Relaxed point defects in Sr2WO5 (Pnma)

Each is one defect in a periodic cell, named by the atoms that it adds and removes. Nearby atoms may have rearranged, and its site needn't be the most stable one. Unless it was free, the lattice is the bulk crystal's, which may come from another functional.

One interstitial H atom (HO80Sr32W16, charge +1), loosely relaxed in r2SCAN:
129
Lattice="-7.2092 0 10.9453 -7.2092 0 -10.9453 -7.2092 -11.0963 0" pbc="T T T"
O -12.191 -8.423 -9.686
O -6.88 -1.173 -8.694
Sr -14.31 -9.662 -8.549
Sr -10.707 -4.205 -7.896
O -10.474 -7.241 -7.708
O -15.746 -11.064 -6.72
O -8.561 -5.43 -6.749
O -8.229 -2.691 -6.695
O -12.803 -9.737 -6.552
Sr -13.23 -6.899 -6.381
Sr -6.032 -1.309 -6.331
W -9.427 -6.916 -6.207
W -9.486 -1.448 -6.197
O -10.53 -8.684 -5.477
O -10.992 -5.873 -5.5
O -10.647 -3.057 -5.505
O -10.932 -0.242 -5.466
O -3.88 -0.295 -5.404
W -11.945 -9.661 -4.814
W -12.136 -4.207 -4.772
Sr -15.873 -9.727 -4.565
Sr -8.473 -4.149 -4.536
O -16.039 -7.001 -4.356
O -8.84 -6.926 -4.353
O -8.828 -1.459 -4.356
O -13.398 -5.448 -4.267
O -12.916 -8.216 -4.239
O -13.052 -2.722 -4.241
O -5.872 -2.701 -4.228
O -13.5 -10.893 -4.131
H -13.808 -10.333 -3.348
O -18.277 -9.895 -3.254
O -11.058 -4.385 -3.258
O -11.145 -9.975 -3.176
Sr -10.939 -1.434 -3.092
Sr -10.898 -6.936 -3.036
Sr -3.726 -1.433 -3.047
Sr -14.517 -6.933 -2.41
Sr -7.318 -6.877 -2.384
O -14.62 -9.544 -2.303
Sr -7.368 -1.454 -2.344
O -7.46 -3.999 -2.221
O -14.678 -3.914 -2.242
O -16.656 -5.615 -1.281
O -9.407 -0.085 -1.292
O -16.933 -8.441 -1.25
O -9.78 -8.433 -1.205
O -9.442 -5.642 -1.244
O -9.779 -2.902 -1.197
O -2.231 -0.069 -1.244
O -12.423 -6.961 -1.107
O -5.252 -1.471 -1.104
O -12.44 -1.41 -1.15
Sr -19.312 -9.706 -0.947
Sr -12.056 -9.71 -0.872
Sr -12.117 -4.151 -0.946
Sr -4.865 -4.17 -0.9
W -15.705 -9.697 -0.723
W -8.52 -9.673 -0.71
W -8.53 -4.151 -0.694
W -15.733 -4.134 -0.721
O -21.449 -10.869 0.004
O -14.219 -10.865 -0.024
O -14.566 -8.122 -0.023
O -7.389 -8.087 0.018
O -14.245 -5.329 -0.043
O -7.011 -5.323 0.003
O -14.565 -2.551 0.032
O -7.409 -2.556 0.043
W -13.091 -6.897 0.715
W -5.877 -6.915 0.718
W -13.071 -1.355 0.701
W -5.883 -1.367 0.728
Sr -16.703 -6.937 0.902
Sr -9.529 -6.941 0.933
Sr -9.549 -1.405 0.914
Sr -2.275 -1.378 0.935
O -16.393 -9.754 1.077
O -9.191 -9.73 1.126
O -16.381 -4.195 1.118
O -9.191 -4.229 1.132
O -11.793 -0.105 1.13
O -4.59 -5.692 1.19
O -11.859 -5.641 1.212
O -12.124 -2.838 1.223
O -4.603 -0.136 1.184
O -12.181 -8.384 1.295
O -5.002 -2.869 1.297
O -14.199 -6.725 2.204
O -6.934 -6.733 2.243
O -6.956 -1.145 2.239
Sr -14.316 -9.659 2.402
Sr -14.273 -4.099 2.37
Sr -7.097 -4.128 2.391
Sr -17.945 -9.794 2.998
Sr -10.699 -9.751 3.072
Sr -10.7 -4.175 3.079
O -10.554 -7.101 3.23
O -3.344 -1.602 3.23
O -10.578 -1.568 3.256
O -15.874 -10.98 4.234
O -8.521 -5.484 4.245
O -12.809 -9.799 4.339
O -15.349 -8.166 4.322
O -8.285 -8.246 4.257
O -12.78 -4.179 4.35
O -5.587 -4.198 4.343
O -8.238 -2.638 4.277
Sr -13.066 -6.919 4.51
Sr -5.88 -1.401 4.52
W -9.495 -6.946 4.754
W -9.508 -1.418 4.773
O -10.718 -8.549 5.433
O -10.941 -5.783 5.49
O -10.632 -3.027 5.482
W -12.139 -9.748 6.17
W -12.141 -4.176 6.188
Sr -15.525 -9.676 6.375
Sr -8.489 -4.145 6.413
O -8.851 -1.345 6.598
O -13.351 -11.04 6.681
O -13.119 -8.291 6.685
O -13.372 -5.46 6.655
O -11.092 -4.35 7.72
Sr -10.927 -6.954 7.866
Sr -7.337 -1.33 8.564
O -14.651 -9.506 8.723
O -12.431 -6.993 9.823
O -9.782 -2.873 9.774

One interstitial H atom (HO80Sr32W16, charge -1), loosely relaxed in r2SCAN:
129
Lattice="-7.2092 0 10.9453 -7.2092 0 -10.9453 -7.2092 -11.0963 0" pbc="T T T"
O -14.24 -10.83 -10.913
O -9.183 -4.161 -9.82
O -12.213 -8.385 -9.644
O -6.974 -1.185 -8.71
Sr -14.295 -9.7 -8.493
Sr -10.697 -4.253 -7.854
O -10.558 -7.145 -7.706
O -15.882 -11.032 -6.824
O -8.6 -5.483 -6.751
O -8.193 -2.646 -6.644
O -12.832 -9.646 -6.492
Sr -13.049 -7.031 -6.425
Sr -5.848 -1.405 -6.428
W -9.502 -7 -6.164
W -9.51 -1.454 -6.19
O -11.019 -5.728 -5.509
O -10.612 -8.484 -5.417
O -10.575 -3.005 -5.395
W -12.155 -4.192 -4.775
Sr -15.644 -9.733 -4.705
Sr -8.435 -4.174 -4.581
W -12.169 -9.766 -4.526
O -13.475 -5.39 -4.382
O -8.851 -1.266 -4.369
O -6.214 -0.047 -4.429
O -8.816 -6.813 -4.346
O -12.983 -8.112 -4.248
O -13.013 -2.662 -4.212
O -5.854 -2.746 -4.229
O -10.772 -9.99 -3.305
O -18.368 -9.969 -3.209
O -11.159 -4.409 -3.207
Sr -10.89 -6.944 -3.075
Sr -3.702 -1.517 -3.094
Sr -10.915 -1.443 -3.073
H -12.864 -9.785 -2.961
Sr -14.499 -6.924 -2.469
O -15.013 -9.422 -2.376
Sr -7.326 -6.9 -2.38
Sr -7.308 -1.255 -2.431
O -7.531 -3.866 -2.258
O -14.691 -3.937 -2.249
O -16.644 -5.635 -1.255
O -9.74 -8.397 -1.182
O -9.43 -5.612 -1.245
O -9.48 -0.09 -1.187
O -2.247 -0.052 -1.171
O -12.437 -6.925 -1.146
O -9.858 -2.89 -1.145
O -12.447 -1.374 -1.102
O -5.219 -1.43 -1.144
O -17.127 -8.437 -1.044
Sr -11.846 -9.788 -0.895
Sr -19.297 -9.732 -0.882
Sr -12.106 -4.163 -0.915
Sr -4.872 -4.172 -0.93
W -15.783 -9.662 -0.715
W -8.489 -9.665 -0.679
W -15.734 -4.144 -0.72
W -8.543 -4.096 -0.718
O -14.189 -10.791 -0.133
O -14.617 -8.065 -0.069
O -7.368 -8.056 0.013
O -14.238 -5.285 -0.001
O -7.012 -5.266 -0.035
O -14.588 -2.517 -0.008
O -7.423 -2.486 -0.005
W -13.088 -6.927 0.674
W -5.876 -6.886 0.716
W -13.101 -1.371 0.73
W -5.896 -1.345 0.679
Sr -16.719 -6.943 0.955
Sr -9.484 -6.911 0.961
Sr -9.52 -1.359 0.967
Sr -2.283 -1.412 0.974
O -9.182 -4.179 1.135
O -16.388 -9.753 1.169
O -9.18 -9.66 1.15
O -12.191 -8.425 1.207
O -11.838 -5.683 1.185
O -4.589 -5.655 1.171
O -5.037 -2.855 1.244
O -11.856 -0.119 1.243
O -4.594 -0.144 1.185
O -12.201 -2.866 1.28
O -14.166 -6.772 2.197
O -6.939 -6.644 2.227
O -6.972 -1.086 2.179
Sr -14.302 -9.634 2.375
Sr -14.313 -4.163 2.408
Sr -7.103 -4.106 2.404
Sr -10.709 -9.751 3.083
Sr -10.708 -4.194 3.073
Sr -17.944 -9.748 3.166
O -10.618 -7.171 3.247
O -3.368 -1.696 3.244
O -10.561 -1.616 3.234
O -15.776 -11.028 4.228
O -8.251 -8.186 4.21
O -8.657 -5.455 4.174
O -12.8 -9.641 4.325
O -15.429 -8.213 4.297
O -5.561 -4.008 4.329
O -8.247 -2.665 4.253
O -12.811 -4.217 4.352
Sr -13.141 -6.953 4.541
Sr -5.967 -1.386 4.523
W -9.516 -6.966 4.746
W -9.509 -1.407 4.766
O -3.838 -0.247 5.433
O -10.614 -8.593 5.504
O -11.019 -5.832 5.491
O -10.663 -3.049 5.458
O -10.967 -0.271 5.471
W -12.152 -9.766 6.175
W -12.137 -4.234 6.19
Sr -15.715 -9.716 6.406
Sr -8.512 -4.158 6.372
O -13.464 -10.979 6.602
O -8.836 -6.898 6.56
O -8.826 -1.455 6.599
O -13.043 -8.25 6.716
O -13.397 -5.466 6.708
O -11.062 -4.383 7.712
Sr -10.912 -7.042 7.877
Sr -7.314 -1.345 8.538
O -14.666 -9.511 8.721
O -12.443 -6.937 9.824
O -9.792 -2.885 9.772
